Monoclinic PdTa2S4Te2 from first principles

PdTa2S4Te2 was modelled from PdTa2S4Se2 (C2/m; itself a constructed crystal) by replacing Se by Te.

VASP relaxed the cell in r2SCAN+D3(BJ), with PBE PAW potentials (S, Pd, Te, Ta_pv), a 450 eV cutoff, Gaussian smearing of 0.1 eV. A copy was also relaxed with rev-vdW-DF2 (VASP).

Computing times, on virtual CPUs of a shared AMD EPYC server
Method | k-points | One run
r2SCAN+D3(BJ) (VASP) | 10×10×10 | 4.9 min on 16 CPUs
rev-vdW-DF2 (VASP) | 10×10×10 | 4.2 min on 12 CPUs
One run is the wall time to compute the 9-atom cell from scratch, at fixed geometry with those k-points, plus any analysis of its bands, orbitals and charges, which differs between methods.

The formation energy's elemental references include the S8 molecule. The density of states is a broadened average over interpolated bands, and can be 20% or more from the value at the Fermi level itself.

{"space_group": "C2/m (No. 12)", "abc_angstrom": [12.903, 3.326, 10.071], "angles": [90, 114.39, 90], "sites": [["S", "4i", 0.1984, 0, 0.1264], ["S", "4i", 0.3235, 0, 0.4471], ["Te", "4i", 0.0088, 0, 0.7447], ["Pd", "2a", 0, 0, 0], ["Ta", "4i", 0.6792, 0, 0.2967]]}

Formation energy (eV/atom): r2SCAN+D3(BJ) gives −0.838, rev-vdW-DF2 gives −0.781
Volume per atom (Å³): r2SCAN+D3(BJ) gives 21.87, rev-vdW-DF2 gives 21.67
Density of states within 0.4 eV of E_F (states/eV per atom): r2SCAN+D3(BJ) gives 0.19, rev-vdW-DF2 gives 0.23

It has no band gap in r2SCAN+D3(BJ), and the states at the Fermi level are mainly Ta d and Te p.